Relaxed surfaces of ThMn2Si2 (I4/mmm)

Miller indices refer to the conventional cell with roughly a = 4.0 Å, c = 10.6 Å. A slab's termination, or an adsorbate's site, needn't be the most stable one. Unless it was free, the lattice is the bulk crystal's, which may come from another functional.

A (001) slab (4 Mn, 4 Si and 2 Th atoms), relaxed in r2SCAN with the first 5 atoms held:
10
Lattice="4.0652 0 0 0 4.0652 0 0 0 25.0588" pbc="T T F"
Mn 2.033 0 10.481
Mn 0 2.033 10.481
Si 0 0 11.908
Th 2.033 2.033 13.151
Si 0 0 14.395
Th 0 0 8.088
Si 2.033 2.033 8.988
Mn 2.033 0 15.799
Mn 0 2.033 15.799
Si 2.033 2.033 17.033

A (001) slab (8 Mn, 8 Si and 4 Th atoms, net moment 0.9 μB), relaxed in r2SCAN:
20
Lattice="4.0652 0 0 0 8.1304 0 0 0 26.3026" pbc="T T F"
Th 0 0 8.109
Si 2.033 1.968 9
Si 2.033 6.163 9
Mn 2.033 4.065 10.378
Mn 0 2.042 10.459
Mn 0 6.089 10.459
Mn 2.033 0 10.554
Si 0 0 11.942
Si 0 4.065 11.891
Th 2.033 2.033 13.151
Th 2.033 6.098 13.151
Si 0 0 14.412
Si 0 4.065 14.361
Mn 2.033 4.065 15.749
Mn 0 2.023 15.843
Mn 0 6.107 15.843
Mn 2.033 0 15.924
Si 2.033 2.098 17.302
Si 2.033 6.033 17.302
Th 0 4.065 18.194

A (103) slab (16 Mn, 16 Si and 8 Th atoms), relaxed in r2SCAN:
40
Lattice="4.0652 0 0 0 16.2127 0 0 0 24.995" pbc="T T F"
Mn 2.033 1.604 7.947
Mn 0 9.711 7.947
Si 0 7.247 8.047
Si 2.033 15.354 8.047
Th 2.033 5.076 8.608
Th 0 13.182 8.608
Si 0 2.753 8.816
Si 2.033 10.859 8.816
Mn 0 0.197 9.085
Mn 2.033 8.303 9.085
Mn 0 6.824 10.505
Mn 2.033 14.93 10.505
Si 0 4.339 10.745
Si 2.033 12.445 10.745
Th 2.033 1.98 11.178
Th 0 10.086 11.178
Si 2.033 7.75 11.556
Si 0 15.857 11.556
Mn 2.033 5.279 11.848
Mn 0 13.385 11.848
Mn 0 3.75 13.147
Mn 2.033 11.857 13.147
Si 0 1.279 13.439
Si 2.033 9.385 13.439
Th 0 7.05 13.817
Th 2.033 15.156 13.817
Si 2.033 4.69 14.25
Si 0 12.797 14.25
Mn 2.033 2.205 14.49
Mn 0 10.312 14.49
Mn 0 0.726 15.91
Mn 2.033 8.832 15.91
Si 2.033 6.276 16.18
Si 0 14.383 16.18
Th 0 3.953 16.387
Th 2.033 12.059 16.387
Si 2.033 1.782 16.948
Si 0 9.888 16.948
Mn 0 7.425 17.048
Mn 2.033 15.531 17.048

A (104) slab (20 Mn, 20 Si and 10 Th atoms, net moment 0.5 μB), relaxed in r2SCAN with the first 15 atoms held:
50
Lattice="4.0652 0 0 0 19.4559 0 0 0 26.9334" pbc="T T F"
Si 0 10.411 12.274
Mn 0 3.165 12.351
Si 0 5.647 12.427
Th 2.033 8.029 12.351
Mn 0 12.893 12.351
Si 2.033 18.44 13.39
Mn 2.033 1.466 13.467
Mn 2.033 11.194 13.467
Si 2.033 13.677 13.543
Th 0 16.058 13.467
Si 0 7.013 14.506
Th 2.033 4.632 14.583
Mn 0 9.496 14.583
Mn 0 19.223 14.583
Si 0 2.25 14.659
Si 0 17.061 7.773
Mn 0 0.066 8.017
Th 2.033 14.968 8.12
Si 2.033 5.64 8.877
Mn 2.033 17.983 8.946
Si 2.033 1.082 9.021
Th 0 3.405 9.135
Mn 2.033 8.096 9.104
Mn 0 6.541 10.05
Si 0 13.746 9.978
Si 0 9.114 10.126
Mn 0 16.273 10.168
Th 2.033 11.422 10.256
Si 2.033 2.38 11.154
Mn 2.033 14.569 11.245
Mn 2.033 4.878 11.256
Si 2.033 17.07 11.302
Th 0 19.451 11.258
Si 2.033 15.046 15.612
Mn 2.033 7.761 15.667
Th 0 12.674 15.721
Si 2.033 10.257 15.772
Mn 2.033 17.561 15.754
Th 2.033 1.205 16.698
Si 0 3.533 16.8
Mn 0 15.937 16.844
Mn 0 6.097 16.872
Si 0 18.424 16.922
Mn 2.033 4.541 17.824
Th 0 9.206 17.787
Si 2.033 11.518 17.892
Mn 2.033 14.07 17.919
Si 2.033 6.99 18.042
Mn 0 12.421 18.995
Si 0 14.803 18.954

A (112) slab (20 Mn, 20 Si and 10 Th atoms), relaxed in r2SCAN:
50
Lattice="5.7491 0 0 0 12.1313 0 0 0 26.9239" pbc="T T F"
Si 0 0.219 7.853
Si 0 6.285 7.853
Mn 1.453 4.381 8.4
Mn 4.296 4.381 8.4
Mn 1.453 10.446 8.4
Mn 4.296 10.446 8.4
Th 2.875 1.261 8.461
Th 2.875 7.327 8.461
Si 0 2.407 8.848
Si 0 8.473 8.848
Si 2.875 4.977 10.371
Si 2.875 11.043 10.371
Mn 1.41 3.029 10.876
Mn 4.339 3.029 10.876
Mn 1.41 9.095 10.876
Mn 4.339 9.095 10.876
Th 0 0.017 10.958
Th 0 6.083 10.958
Si 2.875 1.111 11.497
Si 2.875 7.177 11.497
Si 0 3.599 12.855
Si 0 9.665 12.855
Mn 1.449 1.671 13.462
Mn 4.3 1.671 13.462
Th 2.875 4.703 13.462
Mn 1.449 7.736 13.462
Mn 4.3 7.736 13.462
Th 2.875 10.769 13.462
Si 0 5.808 14.069
Si 0 11.874 14.069
Si 2.875 2.23 15.427
Si 2.875 8.295 15.427
Mn 1.41 0.312 16.047
Mn 4.339 0.312 16.047
Th 0 3.324 15.965
Mn 1.41 6.378 16.047
Mn 4.339 6.378 16.047
Th 0 9.39 15.965
Si 2.875 4.43 16.553
Si 2.875 10.495 16.553
Si 0 0.934 18.076
Si 0 7 18.076
Th 2.875 2.08 18.463
Mn 1.453 5.026 18.523
Mn 4.296 5.026 18.523
Th 2.875 8.146 18.463
Mn 1.453 11.092 18.523
Mn 4.296 11.092 18.523
Si 0 3.122 19.071
Si 0 9.188 19.071

A (116) slab (28 Mn, 28 Si and 14 Th atoms), relaxed in r2SCAN:
70
Lattice="5.7491 0 0 0 20.2876 0 0 0 25.6142" pbc="T T F"
Si 0 7.989 7.85
Si 0 18.133 7.85
Mn 1.399 9.971 8.281
Mn 4.35 9.971 8.281
Mn 1.399 20.115 8.281
Mn 4.35 20.115 8.281
Th 0 4.997 8.461
Th 0 15.141 8.461
Si 0 1.932 8.637
Si 0 12.076 8.637
Si 2.875 5.461 9.297
Si 2.875 15.605 9.297
Th 2.875 2.434 9.81
Mn 1.476 7.494 9.767
Mn 4.273 7.494 9.767
Th 2.875 12.577 9.81
Mn 1.476 17.638 9.767
Mn 4.273 17.638 9.767
Si 2.875 9.505 10.246
Si 2.875 19.649 10.246
Si 0 3.092 10.811
Si 0 13.236 10.811
Mn 1.443 5.069 11.315
Mn 4.306 5.069 11.315
Th 0 10.137 11.282
Mn 1.443 15.213 11.315
Mn 4.306 15.213 11.315
Th 0 20.281 11.282
Si 0 7.036 11.752
Si 0 17.18 11.752
Si 2.875 0.675 12.338
Si 2.875 10.819 12.338
Mn 1.409 2.628 12.807
Mn 4.34 2.628 12.807
Th 2.875 7.7 12.807
Mn 1.409 12.772 12.807
Mn 4.34 12.772 12.807
Th 2.875 17.844 12.807
Si 2.875 4.581 13.276
Si 2.875 14.725 13.276
Si 0 8.364 13.862
Si 0 18.507 13.862
Mn 1.443 0.187 14.299
Mn 4.306 0.187 14.299
Th 0 5.263 14.332
Mn 1.443 10.331 14.299
Mn 4.306 10.331 14.299
Th 0 15.407 14.332
Si 0 2.164 14.803
Si 0 12.308 14.803
Si 2.875 5.895 15.368
Si 2.875 16.039 15.368
Th 2.875 2.823 15.804
Mn 1.476 7.906 15.847
Mn 4.273 7.906 15.847
Th 2.875 12.967 15.804
Mn 1.476 18.05 15.847
Mn 4.273 18.05 15.847
Si 2.875 9.939 16.317
Si 2.875 20.083 16.317
Si 0 3.324 16.977
Si 0 13.468 16.977
Th 0 0.259 17.153
Th 0 10.403 17.153
Mn 1.399 5.429 17.334
Mn 4.35 5.429 17.334
Mn 1.399 15.572 17.334
Mn 4.35 15.572 17.334
Si 0 7.411 17.764
Si 0 17.555 17.764

A (105) slab (24 Mn, 24 Si and 12 Th atoms, net moment 0.1 μB), relaxed in r2SCAN with the first 26 atoms held:
60
Lattice="4.0652 0 0 0 22.9623 0 0 0 28.7033" pbc="T T F"
Si 2.033 7.348 11.748
Si 0 18.829 11.748
Mn 2.033 9.811 12.065
Mn 0 21.292 12.065
Mn 0 8.011 13.011
Mn 2.033 19.493 13.011
Si 0 10.475 13.328
Si 2.033 21.956 13.328
Th 0 1.371 13.484
Th 2.033 12.852 13.484
Si 2.033 3.749 13.639
Si 0 15.23 13.639
Mn 2.033 6.212 13.957
Mn 0 17.693 13.957
Mn 0 4.413 14.902
Mn 2.033 15.894 14.902
Si 0 6.876 15.22
Si 2.033 18.357 15.22
Th 2.033 9.254 15.375
Th 0 20.735 15.375
Si 2.033 0.151 15.53
Si 0 11.632 15.53
Mn 2.033 2.614 15.848
Mn 0 14.095 15.848
Mn 0 0.814 16.793
Mn 2.033 12.296 16.793
Si 0 2.924 7.909
Th 2.033 0.795 8.067
Mn 0 5.345 8.394
Mn 2.033 3.724 9.172
Si 2.033 6.261 9.494
Th 0 8.563 9.83
Si 2.033 10.817 9.785
Si 0 22.398 9.816
Th 2.033 20.186 9.964
Mn 0 1.922 10.214
Mn 2.033 13.241 10.259
Mn 0 11.6 11.047
Mn 2.033 0.142 11.152
Si 2.033 2.602 11.429
Si 0 14.163 11.374
Th 0 4.965 11.615
Th 2.033 16.462 11.742
Si 0 3.304 17.115
Th 2.033 5.599 17.128
Si 2.033 14.748 17.116
Th 0 17.131 17.277
Si 2.033 19.481 17.402
Si 0 7.925 17.477
Mn 2.033 21.944 17.724
Mn 0 10.484 17.798
Mn 2.033 8.84 18.593
Mn 0 20.141 18.657
Si 0 22.502 18.824
Th 0 13.497 19.026
Si 2.033 11.258 19.061
Si 2.033 15.786 19.353
Mn 2.033 18.322 19.612
Mn 0 16.6 20.521
Si 0 18.982 20.71

A (102) slab (32 Mn, 32 Si and 16 Th atoms, net moment 1.3 μB), relaxed in r2SCAN:
80
Lattice="4.0652 0 0 0 26.8493 0 0 0 28.5595" pbc="T T F"
Mn 2.033 2.024 7.972
Mn 2.033 15.458 8.006
Th 2.033 18.938 8.137
Si 2.033 13.064 8.573
Si 0 16.761 8.624
Si 2.033 26.44 8.556
Si 0 3.223 8.691
Mn 0 0.809 9.38
Mn 0 14.302 9.391
Mn 0 20.94 9.546
Th 0 24.408 9.487
Mn 0 7.558 9.564
Th 0 11.044 9.551
Si 0 5.163 10.128
Si 2.033 8.815 10.226
Si 2.033 22.153 10.153
Si 0 18.593 10.268
Th 2.033 3.01 11.038
Mn 2.033 6.357 10.965
Mn 2.033 26.51 11.045
Mn 2.033 13.119 11.073
Th 2.033 16.432 11.112
Mn 2.033 19.795 11.075
Si 2.033 24.128 11.744
Si 2.033 10.735 11.798
Si 0 0.789 11.901
Si 0 14.223 11.928
Mn 0 5.16 12.625
Mn 0 25.258 12.633
Th 0 8.519 12.696
Mn 0 11.862 12.687
Mn 0 18.562 12.713
Th 0 21.92 12.668
Si 0 2.792 13.399
Si 2.033 6.288 13.495
Si 0 16.202 13.458
Si 2.033 19.707 13.538
Mn 2.033 24.054 14.239
Th 2.033 0.559 14.258
Mn 2.033 3.918 14.276
Mn 2.033 10.621 14.284
Th 2.033 13.98 14.302
Mn 2.033 17.335 14.32
Si 2.033 21.682 15.021
Si 2.033 8.251 15.065
Si 0 25.187 15.102
Si 0 11.747 15.161
Mn 0 22.827 15.847
Mn 0 2.677 15.872
Th 0 6.02 15.863
Mn 0 9.379 15.935
Mn 0 16.131 15.926
Th 0 19.469 15.892
Si 0 0.316 16.631
Si 0 13.75 16.659
Si 2.033 3.804 16.761
Si 2.033 17.261 16.815
Th 2.033 24.956 17.447
Mn 2.033 1.42 17.487
Th 2.033 11.529 17.522
Mn 2.033 14.879 17.514
Mn 2.033 21.593 17.485
Mn 2.033 8.182 17.595
Si 2.033 5.724 18.334
Si 0 22.795 18.291
Si 0 9.377 18.431
Si 2.033 19.236 18.406
Th 0 3.495 19.008
Mn 0 6.981 18.996
Mn 0 20.448 19.013
Th 0 16.981 19.072
Mn 0 0.237 19.168
Mn 0 13.73 19.18
Si 0 11.316 19.869
Si 0 24.628 19.936
Si 2.033 1.475 19.987
Si 2.033 14.949 20.003
Th 2.033 22.451 20.422
Mn 2.033 12.516 20.587
Mn 2.033 25.931 20.553
